Relaxed structures: amorphous SiO2/HfO2 with an oxide layer of 75% Tc and 25% Ti

Each slab has the added oxide between SiO2 below and HfO2 above. Learned potentials melted, quenched and relaxed it. DFT then relaxed only its middle, for up to 12 steps.

A slab (Hf24O121Si24Tc6Ti2), relaxed in r2SCAN:
177
Lattice="10.5 0 0 0 10.5 0 0 0 31" pbc="T T F"
O 1.002 2.716 5.017
O 2.278 7.878 5.039
O 2.104 0.169 5.08
O 9.487 4.816 5.135
O 1.642 5.239 5.146
O 3.65 2.209 5.283
O 10.461 9.365 5.342
Si 2.14 1.703 5.632
Si 0.465 4.179 5.56
Si 1.547 9.244 5.621
O 4.192 6.049 5.725
Si 2.596 6.413 5.744
O 9.032 7.354 5.725
O 7.857 9.764 5.688
O 6.905 5.936 5.783
O 5.622 3.816 5.881
Si 8.516 5.862 5.996
O 6.033 1.217 6.054
Si 4.952 2.414 6.23
Si 9.152 8.893 6.154
Si 5.515 5.344 6.397
Si 6.982 0.121 6.756
O 0.287 3.91 7.15
O 1.738 9.137 7.225
O 2.01 1.713 7.268
O 2.138 6.531 7.299
O 8.753 5.523 7.56
O 6.092 9.52 7.586
O 8.085 0.843 7.74
O 4.447 2.524 7.781
O 9.304 9.105 7.789
O 5.449 5.414 8.033
O 3.814 0.083 8.148
Si 2.284 7.912 8.121
Si 9.769 4.477 8.25
Si 3.244 1.565 8.31
O 3.886 8.082 8.37
Si 4.805 9.402 8.557
Si 8.96 10.368 8.758
O 8.833 3.368 9.006
O 0.135 5.14 9.441
O 1.339 7.868 9.399
O 10.285 0.413 9.579
Si 5.276 5.207 9.607
O 2.928 1.793 9.85
O 7.95 10.013 9.984
O 6.493 4.266 10.053
O 3.91 4.455 10.057
O 5.229 9.527 10.093
Si 7.858 3.483 10.299
O 5.224 6.626 10.414
O 7.522 2.011 10.838
Si 0.344 5.15 11.039
Si 1.277 7.852 11.005
Si 0.155 0.241 11.197
Si 7.803 0.481 11.29
Si 2.915 1.495 11.443
O 8.484 4.525 11.434
O 2.798 7.558 11.438
O 1.755 4.564 11.49
O 0.269 6.694 11.517
O 0.71 9.258 11.511
Si 3.335 4.345 11.58
O 1.33 1.238 11.709
Si 4.295 7.006 11.709
Si 5.137 9.766 11.682
O 9.836 4.1 11.822
O 3.847 0.244 11.918
O 9.262 0.47 12.02
O 3.511 2.835 12.155
O 6.532 10.464 12.154
O 4.064 5.544 12.442
O 4.996 8.305 12.411
O 8.56 8.638 14.106
O 0.829 0.46 14.519
O 1.84 2.962 14.937
O 0.517 8.245 15.167
Tc 0.791 1.8 15.545
Tc 9.432 8.628 15.528
O 5.624 2.531 15.562
O 9.737 2.457 15.615
O 3.644 5.756 15.813
O 5.588 8.979 15.864
O 9.276 10.191 16.366
O 8.764 7.422 16.62
O 3.037 8.417 16.651
Tc 6.46 2.359 16.99
Tc 4.412 9.299 17.008
O 3.998 0.514 17.059
O 7.678 3.564 17.091
O 7.165 0.792 17.185
O 1.335 1.34 17.235
O 3.221 3.428 17.344
Tc 3.502 5.178 17.379
O 9.912 5.352 18.117
O 2.205 5.904 18.146
O 4.971 5.514 18.269
Hf 8.796 0.002 18.423
O 5.411 2.553 18.372
O 10.345 9.013 18.368
Hf 2.897 1.725 18.48
O 4.961 8.867 18.604
O 9.428 2.025 18.708
Ti 8.91 4.076 18.712
Hf 8.927 7.158 18.73
O 7.672 8.858 18.773
O 7.626 5.594 18.888
O 2.053 3.012 19.846
O 2.267 8.034 19.825
O 1.698 0.398 19.897
O 4.163 0.938 19.855
Ti 0.794 9.024 19.931
O 7.005 0.442 20.13
O 7.259 3.497 20.111
O 9.728 0.013 20.329
Hf 6.104 5.422 20.266
O 10.165 7.489 20.338
Hf 0.219 1.986 20.389
O 9.864 3.923 20.365
Hf 6.125 8.791 20.421
Hf 5.686 2.114 20.609
O 4.666 4.002 20.601
O 4.966 7.024 20.725
O 7.676 7.289 20.678
O 4.319 9.303 21.488
Hf 3.038 0.346 21.629
Hf 2.945 3.661 21.642
Hf 3.109 7.534 21.57
Hf 8.275 0.285 21.794
Hf 8.398 3.782 21.814
O 2.397 5.597 21.932
O 9.453 1.992 21.962
Tc 9.117 7.311 22.015
O 4.227 2.002 22.084
O 1.614 2.051 22.142
O 6.824 5.184 22.124
O 1.762 9.111 22.101
O 6.969 2.035 22.219
O 6.857 9.303 22.191
O 9.521 5.63 22.323
O 9.453 8.993 22.401
O 2.843 0.31 23.841
O 8.09 0.306 23.829
O 2.846 3.808 23.847
O 8.093 3.813 23.831
O 2.843 7.303 23.84
O 8.092 7.305 23.835
O 0.319 0.309 24.03
O 5.563 0.299 24.029
O 0.32 3.805 24.035
O 5.569 3.802 24.038
O 0.318 7.306 24.029
O 5.567 7.299 24.035
Hf 1.437 2.057 24.329
Hf 6.68 2.05 24.313
Hf 1.437 5.556 24.326
Hf 6.686 5.552 24.323
Hf 1.435 9.056 24.32
Hf 6.681 9.051 24.318
Hf 4.099 0.298 25.426
Hf 9.346 0.305 25.414
Hf 4.102 3.799 25.431
Hf 9.347 3.805 25.418
Hf 4.099 7.297 25.426
Hf 9.35 7.306 25.417
O 5.251 2.045 25.848
O 2.807 2.05 25.804
O 8.055 2.058 25.78
O 2.807 5.557 25.803
O 8.057 5.557 25.797
O 10.496 5.557 25.844
O 2.808 9.055 25.792
O 8.055 9.061 25.787
O 10.496 9.056 25.843
O 10.495 2.054 25.85
O 5.251 5.547 25.853
O 5.25 9.048 25.851

A slab (Hf24O121Si24Tc6Ti2), relaxed in r2SCAN:
177
Lattice="10.5 0 0 0 10.5 0 0 0 32" pbc="T T F"
O 3.56 4.599 5.404
O 1.228 3.155 5.607
O 5.62 2.829 5.731
O 6.222 5.467 5.658
O 1.014 5.761 5.757
O 0.452 0.403 6.002
O 6.392 0.08 6.115
Si 5.069 4.354 6.051
Si 2.032 4.522 6.056
O 8.871 6.285 6.072
O 6.923 8.059 6.18
O 0.21 8.219 6.262
Si 7.275 6.494 6.413
Si 0.953 1.858 6.568
Si 10.4 6.647 6.558
Si 6.131 1.59 6.683
Si 10.399 9.663 6.935
Si 7.186 9.444 6.994
O 8.786 9.761 7.105
O 2.431 1.623 7.178
O 7.603 1.926 7.242
O 10.278 2.245 7.622
O 4.848 4.446 7.658
O 2.263 4.556 7.668
O 5.017 1.381 7.836
O 8.531 4.134 7.998
O 7.056 6.276 8.005
Si 8.781 2.547 8.129
O 0.083 6.417 8.169
Si 3.51 1.493 8.37
O 0.661 9.747 8.38
O 6.623 9.384 8.529
Si 3.548 4.322 8.627
Si 7.683 5.137 8.936
O 3.064 0.186 9.179
O 3.448 2.837 9.274
O 8.578 1.968 9.614
Si 1.468 10.453 9.634
Si 10.36 6.064 9.696
O 6.709 4.374 9.95
O 3.985 5.229 9.909
O 8.811 5.775 9.927
O 1.121 5.055 10.085
Si 6.456 9.201 10.102
O 0.869 1.341 10.305
O 2.829 7.431 10.488
O 4.906 9.157 10.507
O 0.381 7.163 10.768
O 7.113 7.831 10.82
O 7.274 10.373 10.783
O 1.326 9.449 10.864
Si 7.98 1.294 10.966
Si 1.776 6.264 11.015
Si 3.916 8.232 11.378
O 6.806 2.247 11.53
Si 6.81 3.857 11.508
Si 4.268 5.441 11.518
O 9.242 1.002 11.912
Si 0.282 1.533 11.851
O 4.864 6.966 11.894
O 5.384 4.42 12.087
O 2.737 5.503 12.124
O 8.227 4.295 12.159
O 0.168 3.095 12.286
O 3.205 9.118 12.535
Si 1.604 9.498 12.461
O 10.425 5.726 12.73
Tc 7.161 7.648 12.676
O 1.149 0.524 12.833
Si 9.687 4.241 12.96
O 8.878 7.916 13.034
O 0.869 8.271 13.248
O 6.314 8.869 13.41
O 6.856 6.224 13.466
Si 10.289 7.108 13.616
O 9.458 4.13 14.501
O 7.215 2.366 14.889
O 10.076 6.746 15.129
O 5.104 4.084 15.241
O 4.224 6.68 15.847
O 1.768 10.424 15.893
Tc 6.51 3.47 15.954
Ti 9.474 5.157 16.128
O 7.627 4.844 16.32
O 6.775 10.456 16.707
O 3.371 2.763 16.903
O 10.484 3.928 16.881
O 10.04 0.94 17.098
O 7.125 7.799 17.229
Tc 0.779 10.324 17.25
O 6.139 2.716 17.413
Tc 3.652 6.514 17.422
O 0.067 8.724 17.368
O 2.422 5.271 17.465
O 9.672 6.089 17.839
O 2.987 8 17.855
Tc 6.891 9.311 17.928
O 4.979 6.068 18.48
Tc 3.356 2.512 18.556
Hf 0.555 4.65 18.646
O 1.676 0.165 18.713
O 4.328 1.049 18.663
O 1.646 2.865 18.916
O 5.465 9.331 18.907
Ti 10.375 7.515 18.976
O 8.218 9.705 19.052
O 4.175 3.775 19.399
O 1.167 6.437 19.353
O 9.827 4.074 20.161
O 0.25 8.95 20.233
O 9.363 6.92 20.405
O 6.651 1.426 20.506
O 6.691 4.135 20.54
Hf 4.818 0.297 20.617
O 3.023 1.542 20.643
Hf 5.003 5.494 20.624
O 3.32 6.464 20.629
O 6.686 6.662 20.605
O 10.074 1.104 20.762
Hf 8.31 5.233 20.935
Hf 1.447 0.006 20.97
Hf 8.223 0.155 20.982
O 3.368 9.447 21.022
O 6.252 9.581 21.395
O 1.376 3.808 21.948
Hf 10.195 2.749 22.028
Hf 6.569 2.756 22.065
O 4.69 3.986 22.068
Hf 2.967 7.707 22.089
Hf 10.237 7.866 22.079
Hf 3.026 2.815 22.217
Hf 6.801 7.874 22.181
O 8.581 9.085 22.165
O 8.443 3.829 22.373
O 1.317 9.143 22.44
O 4.879 1.367 22.495
O 1.365 1.34 22.612
O 8.218 1.36 22.594
O 8.404 6.527 22.63
O 1.302 6.614 22.595
O 4.934 6.876 22.552
O 3.106 2.522 24.247
O 6.609 2.525 24.244
O 10.1 2.528 24.248
O 3.122 7.771 24.24
O 6.615 7.774 24.24
O 10.108 7.776 24.246
O 6.615 -0.001 24.435
O 3.114 5.244 24.439
O 6.614 5.246 24.442
O 10.114 5.25 24.449
O 3.111 10.496 24.436
O 10.113 10.498 24.438
Hf 1.362 1.112 24.729
Hf 4.862 1.113 24.724
Hf 8.362 1.117 24.727
Hf 1.367 6.359 24.729
Hf 4.866 6.362 24.726
Hf 8.363 6.365 24.732
Hf 3.112 3.776 25.832
Hf 6.611 3.776 25.832
Hf 10.11 3.777 25.836
Hf 3.116 9.024 25.825
Hf 6.615 9.027 25.824
Hf 10.114 9.028 25.829
O 1.356 2.48 26.202
O 4.861 2.482 26.199
O 8.355 2.484 26.204
O 1.371 7.73 26.196
O 4.87 7.733 26.197
O 8.36 7.735 26.204
O 4.863 10.175 26.249
O 1.366 4.922 26.262
O 4.86 4.925 26.257
O 8.361 4.927 26.261
O 1.364 10.171 26.255
O 8.366 10.178 26.252

A slab (Hf24O121Si24Tc6Ti2), relaxed in r2SCAN:
177
Lattice="10.5 0 0 0 10.5 0 0 0 32" pbc="T T F"
O 8.038 7.598 5.467
O 9.515 9.741 5.49
O 1.297 8.131 5.553
O 1.598 0.231 5.717
O 1.614 5.299 5.67
O 8.597 4.931 5.853
O 6.602 9.758 5.946
O 2.584 2.646 5.966
Si 0.568 9.525 6.05
Si 8.099 9.102 6.097
O 4.185 0.449 6.428
Si 8.619 6.443 6.431
Si 1.216 6.733 6.393
Si 2.69 1.112 6.55
O 0.085 3.268 6.465
Si 1.607 3.85 6.474
O 10.165 6.702 6.833
Si 9.147 3.828 6.928
O 7.977 2.748 7.094
Si 5.559 10.349 7.086
O 2.138 6.81 7.728
O 8.351 9.051 7.709
O 0.426 9.484 7.676
O 6.371 1.012 7.833
O 7.773 6.522 7.804
O 2.039 4.202 7.993
O 2.243 1.185 8.119
O 9.152 0.88 8.294
Si 7.746 1.691 8.29
O 5.19 9.317 8.318
O 9.245 4.48 8.437
Si 9.56 9.828 8.464
Si 2.451 5.575 8.741
Si 8.066 5.465 8.984
O 4.051 5.562 8.986
O 6.657 4.666 9.063
Si 2.604 1.11 9.682
Si 5.299 5.032 9.842
O 4.14 0.659 9.854
O 7.516 2.05 9.86
Si 4.978 9.769 9.88
O 9.685 9.435 10.001
O 1.537 5.687 10.069
O 8.54 6.169 10.337
O 2.352 2.516 10.454
O 1.767 10.488 10.509
O 4.883 3.694 10.632
O 6.341 10.249 10.63
O 4.238 8.57 10.698
O 5.702 6.187 10.893
Si 7.124 1.099 11.13
Si 9.372 9.654 11.573
Si 1.377 5.74 11.679
O 8.467 0.478 11.815
Si 8.823 6.688 11.842
O 8.681 8.28 12.029
Si 2.333 2.764 12.069
O 2.516 6.84 12.108
Si 3.645 8.031 12.132
Si 1.681 10.375 12.139
O 6.318 2.076 12.155
Si 5.204 3.26 12.16
O 10.364 6.186 12.158
O 1.659 4.239 12.294
O 0.229 9.751 12.449
Si 5.951 6.138 12.495
O 1.669 1.411 12.717
O 3.805 2.729 12.749
O 2.86 9.372 12.71
O 7.561 6.21 12.775
O 5.573 4.621 12.984
O 4.926 7.362 12.976
O 6.225 10.284 14.085
O 7.578 3.064 15.146
O 1.041 4.956 15.511
O 6.926 8.02 15.479
Tc 6.018 9.437 15.522
O 8.9 5.555 15.707
O 4.388 9.077 15.737
O 6.002 5.274 15.756
Tc 6.591 3.793 16.298
O 5.287 2.761 16.644
Tc 10.33 5.418 16.56
O 2.041 2.454 16.741
O 6.611 10.437 16.944
O 3.568 5.043 17.007
O 0.236 7.019 17.26
O 10.122 4.242 17.836
O 7.466 4.069 17.864
O 2.555 0.109 17.96
O 9.08 1.418 18.111
Tc 2.314 1.737 18.215
O 4.025 7.406 18.262
Tc 3.655 5.792 18.489
O 8.524 8.768 18.468
Hf 7.732 0.13 18.551
Ti 10.067 7.997 18.785
O 3.729 2.488 19.003
O 0.912 2.058 19.226
Hf 8.733 3.089 19.157
O 2.078 5.651 19.214
O 6.893 1.844 19.293
O 4.92 5.003 19.541
O 0.548 9.29 19.587
O 5.663 9.524 19.734
O 9.934 6.723 20.027
Hf 5.408 2.712 20.148
O 10.06 4.025 20.64
O 7.321 4.122 20.697
O 7.681 10.161 20.784
O 9.02 1.916 20.898
O 2.235 0.486 21.011
O 4.975 7.425 21.038
Hf 0.823 5.698 21.124
O 7.338 7.487 21.072
O 2.035 7.559 21.112
O 1.998 3.954 21.2
Tc 6.222 8.988 21.232
O 4.941 1.238 21.35
Ti 1.081 9.37 21.315
Hf 0.723 2.191 21.377
Hf 6.008 5.618 21.44
O 5.051 3.781 21.816
O 0.049 0.314 22.077
O 10.255 8.429 22.248
Hf 8.709 3.852 22.39
Hf 3.507 0.542 22.507
Hf 8.609 0.64 22.469
Hf 3.44 7.525 22.516
O 4.931 9.328 22.483
O 9.877 5.667 22.586
Hf 8.762 7.348 22.615
Hf 3.318 4.171 22.669
O 4.58 5.859 22.869
O 2.465 2.241 23.017
O 10.188 2.656 23.002
O 7.353 5.65 22.984
O 2.096 5.847 22.99
O 7.492 9.246 22.976
O 2.378 9.298 23.007
O 7.487 2.246 23.055
O 3.362 0.524 24.689
O 8.612 0.524 24.693
O 3.359 4.024 24.691
O 8.612 4.024 24.695
O 3.362 7.524 24.688
O 8.614 7.523 24.693
O 0.833 0.524 24.881
O 6.084 0.524 24.886
O 0.832 4.025 24.886
O 6.082 4.022 24.885
O 0.833 7.525 24.885
O 6.086 7.523 24.884
Hf 1.948 2.275 25.172
Hf 7.199 2.274 25.178
Hf 1.947 5.776 25.172
Hf 7.199 5.772 25.176
Hf 1.949 9.274 25.17
Hf 7.2 9.274 25.175
Hf 4.612 0.522 26.275
Hf 9.865 0.523 26.276
Hf 4.611 4.022 26.276
Hf 9.862 4.023 26.279
Hf 4.612 7.523 26.272
Hf 9.863 7.524 26.278
O 3.317 2.276 26.647
O 3.316 5.778 26.646
O 3.317 9.277 26.645
O 0.51 2.272 26.699
O 5.759 2.273 26.702
O 8.568 2.276 26.652
O 0.509 5.774 26.7
O 5.757 5.772 26.698
O 8.566 5.775 26.651
O 0.51 9.274 26.698
O 5.759 9.272 26.698
O 8.568 9.276 26.65

A slab (Hf24O121Si24Tc6Ti2), relaxed in r2SCAN:
177
Lattice="10.5 0 0 0 10.5 0 0 0 32" pbc="T T F"
O 3.55 8.438 5.422
O 6.117 7.909 5.484
O 0.806 8.001 5.616
O 8.722 7.001 5.655
O 2.307 5.9 5.863
Si 2.321 7.546 6.044
O 5.354 0.035 6.081
O 6.654 5.325 6.124
Si 4.986 8.916 6.109
Si 7.18 6.887 6.214
O 6.625 2.439 6.486
Si 10.06 7.42 6.521
O 7.717 10.283 6.95
Si 6.469 0.862 7.006
O 0.992 3.598 7.057
Si 6.401 3.985 7.067
Si 1.484 5.181 7.112
O 0.138 6.085 7.281
O 4.889 4.062 7.636
O 9.618 8.591 7.572
O 7.299 7.582 7.7
O 2.421 7.739 7.659
O 4.834 8.659 7.715
Si 8.091 9.01 7.937
O 7.447 4.266 8.266
O 2.571 5.163 8.338
Si 1.266 2.675 8.392
O 0.709 1.144 8.504
Si 3.432 8.661 8.509
O 2.777 10.134 8.502
O 6.251 1.048 8.631
O 2.889 2.609 8.583
Si 3.678 4.028 8.703
Si 1.492 0.018 9.391
O 7.733 9.53 9.435
O 0.614 3.456 9.653
Si 7.42 4.923 9.723
O 0.664 9.167 9.797
Si 6.781 0.255 9.965
O 8.803 5.702 10.008
O 3.647 8.179 10.006
O 6.128 5.866 10.115
O 4.154 4.242 10.226
O 5.41 10.344 10.724
O 2.014 0.623 10.803
O 7.371 3.691 10.779
O 7.628 1.011 11.137
Si 4.941 5.332 11.135
Si 0.618 3.364 11.261
Si 0.416 8.591 11.316
Si 9.415 5.823 11.513
O 9.921 7.347 11.561
Si 3.418 7.924 11.579
O 10.141 2.128 11.705
O 0.154 4.81 11.785
O 3.927 6.413 11.755
O 2.08 2.99 11.888
O 1.854 8.143 11.928
O 10.222 9.831 12.055
Si 2.36 1.415 12.179
Si 7.165 4.12 12.341
Si 4.952 10.386 12.283
O 5.651 4.686 12.443
O 4.273 8.94 12.52
O 3.865 1.062 12.593
O 8.256 5.329 12.58
Si 10.248 0.807 12.676
Si 7.491 1.209 12.766
O 6.246 0.249 13.201
O 7.257 2.76 13.186
O 1.256 0.95 13.321
O 8.877 0.828 13.533
O 2.991 7.24 14.46
O 0.299 7.593 14.599
O 2.152 4.184 15.012
O 6.355 7.676 15.432
Tc 1.732 7.699 15.454
O 6.486 4.503 15.607
O 10.182 4.565 15.963
O 2.048 9.377 16
O 0.871 2.03 16.188
O 4.535 2.73 16.158
Tc 1.125 3.79 16.266
O 4.206 5.525 16.503
O 8.258 2.674 16.573
O 9.947 9.935 16.575
Tc 5.285 4.119 16.712
Ti 0.898 0.235 16.847
O 1.677 6.604 16.808
O 8.306 6.435 16.92
Tc 7.126 7.622 16.918
O 5.131 9.835 17.115
O 7.83 9.156 17.343
O 1.845 4.257 17.806
O 2.865 0.383 18.106
O 6.621 3.761 18.088
O 3.326 7.987 18.082
Tc 8.324 2.726 18.25
O 5.977 7.3 18.22
Tc 3.979 9.586 18.295
Hf 3.227 5.838 18.389
O 0.342 0.424 18.572
O 9.889 3.383 18.569
O 4.393 4.215 18.556
Ti 9.296 9.61 18.63
O 8.269 1.06 18.68
O 10.241 8.166 18.744
O 4.8 9.518 19.841
O 7.716 3.268 20.038
O 4.536 6.191 19.996
O 7.61 8.95 19.968
O 2.013 6.041 20.064
Hf 5.783 4.204 20.201
O 2.062 9.368 20.284
O 2.123 2.496 20.375
O 10.069 5.821 20.414
O 7.129 5.951 20.361
Hf 6.046 7.628 20.437
Hf 1.02 0.751 20.49
O 5.137 2.402 20.477
Hf 0.568 7.684 20.602
O 9.95 9.86 20.665
Hf 0.554 4.039 20.795
O 10.101 2.12 20.971
Hf 3.65 2.409 21.771
O 4.412 4.375 21.832
Hf 8.535 5.889 21.825
Hf 3.287 6.045 21.787
Hf 8.362 9.369 21.807
Hf 8.314 2.566 21.865
O 4.487 7.791 21.875
Hf 3.339 9.48 21.905
O 9.623 7.692 21.995
O 4.381 0.581 22.116
O 7.564 0.704 22.225
O 9.625 4.18 22.204
O 1.805 0.571 22.321
O 7.085 4.188 22.296
O 1.843 4.402 22.252
O 1.874 7.635 22.265
O 7.092 7.742 22.255
O 3.054 9.451 23.947
O 3.051 2.461 23.953
O 8.3 2.458 23.951
O 3.052 5.95 23.951
O 8.3 5.955 23.95
O 8.306 9.453 23.95
O 0.521 2.454 24.142
O 5.771 2.455 24.145
O 0.522 5.952 24.142
O 5.773 5.953 24.147
O 0.526 9.454 24.149
O 5.777 9.452 24.139
Hf 1.638 0.705 24.431
Hf 6.889 0.705 24.427
Hf 1.641 4.204 24.433
Hf 6.89 4.204 24.433
Hf 1.641 7.702 24.429
Hf 6.893 7.703 24.433
Hf 4.303 2.454 25.538
Hf 9.552 2.454 25.536
Hf 4.303 5.952 25.539
Hf 9.554 5.953 25.536
Hf 4.306 9.451 25.531
Hf 9.553 9.452 25.538
O 3.006 0.706 25.902
O 8.254 0.707 25.904
O 3.008 4.211 25.912
O 8.258 4.211 25.909
O 3.01 7.704 25.901
O 8.26 7.705 25.908
O 0.197 0.705 25.96
O 5.448 0.701 25.952
O 0.201 4.201 25.959
O 5.452 4.2 25.963
O 0.203 7.701 25.959
O 5.453 7.705 25.959

A slab (Hf24O121Si24Tc6Ti2), relaxed in r2SCAN:
177
Lattice="10.5 0 0 0 10.5 0 0 0 32" pbc="T T F"
O 10.174 3.996 5.484
O 0.719 6.55 5.552
O 10.313 9.225 5.645
O 7.575 3.194 5.786
O 9.475 1.37 5.875
O 2.319 4.42 5.863
O 6.128 1.006 5.962
O 4.923 3.544 6.137
Si 0.816 5 6.116
Si 9.132 2.937 6.193
Si 0.765 8.012 6.256
O 2.261 8.677 6.316
O 4.152 6.164 6.405
Si 10.264 0.127 6.529
Si 6.217 2.586 6.463
O 5.412 8.695 6.539
Si 3.755 4.588 6.635
O 3.888 0.28 6.715
O 1.303 0.606 6.745
Si 5.433 10.312 6.856
Si 2.505 10.096 7.118
Si 4.936 7.294 7.281
O 0.504 5.069 7.714
O 6.242 6.45 7.728
O 9.269 3.171 7.797
O 0.287 7.834 7.8
O 9.679 10.195 7.992
O 6.409 2.52 8.089
O 8.171 8.088 8.15
O 3.454 4.271 8.199
O 6.099 10.469 8.339
Si 9.619 8.668 8.55
Si 9.75 4.507 8.582
O 4.032 7.667 8.586
O 8.523 5.543 8.708
Si 7.463 6.754 8.721
O 2.544 9.824 8.71
Si 6.594 1.3 9.15
Si 3.316 8.709 9.619
Si 2.885 4.229 9.728
O 10.427 1.321 9.78
O 7.969 1.008 9.991
O 9.8 8.276 10.041
O 1.979 2.933 10.126
O 10.184 4.093 10.053
O 2.011 5.521 10.192
O 6.956 7.099 10.214
O 5.532 1.711 10.34
Si 0.406 2.692 10.47
O 4.234 4.045 10.615
O 2.279 7.951 10.571
O 4.306 9.312 10.785
Si 9.331 0.984 11.048
Si 4.975 2.819 11.341
Si 1.713 6.651 11.329
Si 9.888 8.52 11.6
O 10.049 10.113 11.719
Si 7.226 7.296 11.79
O 10.119 2.29 11.866
O 0.4 7.325 12.025
O 3.864 2.057 12.315
O 8.509 8.107 12.291
Si 4.671 8.977 12.336
O 8.095 0.96 12.449
O 6.08 3.455 12.35
O 7.357 5.804 12.392
O 6.058 8.209 12.402
O 2.307 5.954 12.682
O 4.826 5.729 12.791
Si 6.193 4.919 13.053
O 3.653 8.063 13.236
O 4.783 10.385 13.165
O 9.938 4.725 13.279
Si 3.59 6.453 13.512
O 2.289 0.467 14.024
Tc 3.752 1.225 13.964
Tc 8.37 1.134 14.18
O 9.97 1.032 14.622
O 6.408 4.866 14.634
O 7.734 2.676 14.707
O 3.365 2.853 14.657
Tc 10.384 5.127 14.832
O 0.165 6.771 14.891
O 7.522 10.423 14.968
O 3.527 5.942 15.07
O 1.339 4.262 15.276
O 4.621 0.855 15.52
Ti 3.247 4.331 15.901
O 5.602 8.313 15.906
O 9.062 4.728 15.956
Hf 7.102 4.078 16.264
O 5.018 3.484 16.541
Ti 5.355 1.747 17.045
O 7.122 2.1 17.115
O 6.48 5.971 17.139
O 9.524 7.069 17.392
Tc 5.621 7.48 17.355
O 2.67 4.388 17.562
O 4.035 7.181 17.799
O 9.71 1.996 18.09
O 7.754 4.049 18.423
O 4.751 1.379 18.636
O 6.404 8.512 18.568
Tc 8.375 2.488 18.955
Tc 9.93 6.824 18.996
O 0.06 5.169 19.177
O 7.402 1.183 19.42
O 0.581 7.972 19.357
Hf 2.814 4.378 19.565
O 4.665 5.017 19.777
O 8.425 7.014 19.9
O 1.367 3.161 20.546
Hf 7.219 8.888 20.468
O 8.974 3.025 20.629
O 3.353 10.227 20.59
Hf 4.763 1.044 20.661
O 2.216 5.857 20.737
O 9.012 9.706 20.682
O 3.709 2.895 20.844
O 6.099 10.237 21.202
Hf 0.02 4.445 21.274
Hf 5.195 4.317 21.514
O 6.137 2.472 21.613
O 10.247 6.372 21.656
O 6.762 7.526 21.754
O 7.005 4.822 22.1
O 1.095 8.606 22.221
Hf 10.004 9.929 22.318
O 1.208 0.832 22.386
Hf 2.315 2.632 22.425
Hf 8.244 6.468 22.448
Hf 2.737 9.804 22.39
Hf 7.88 2.814 22.5
Hf 1.855 6.634 22.511
O 3.808 1.133 22.836
O 1.296 4.451 22.794
O 8.985 1.167 22.9
O 9.187 4.379 22.909
O 3.898 4.498 22.942
O 3.465 7.948 22.871
O 9.088 8.233 23.026
O 2.55 2.845 24.568
O 7.801 2.847 24.573
O 2.542 6.331 24.571
O 7.792 6.331 24.573
O 2.549 9.835 24.57
O 7.801 9.835 24.571
O 5.075 2.84 24.765
O 10.324 2.837 24.763
O 5.067 6.339 24.772
O 10.318 6.333 24.767
O 5.071 9.836 24.766
O 10.325 9.832 24.759
Hf 3.96 1.09 25.054
Hf 9.211 1.084 25.053
Hf 3.954 4.588 25.058
Hf 9.201 4.584 25.058
Hf 3.954 8.086 25.058
Hf 9.206 8.082 25.055
Hf 1.292 2.836 26.15
Hf 6.543 2.839 26.155
Hf 1.287 6.332 26.154
Hf 6.538 6.337 26.158
Hf 1.291 9.832 26.15
Hf 6.541 9.836 26.152
O 2.582 1.088 26.519
O 7.834 1.089 26.519
O 2.578 4.585 26.529
O 7.828 4.588 26.534
O 2.579 8.084 26.525
O 7.831 8.085 26.523
O 0.143 1.082 26.578
O 5.394 1.088 26.581
O 0.137 4.583 26.584
O 5.387 4.588 26.587
O 0.14 8.085 26.583
O 5.39 8.091 26.588
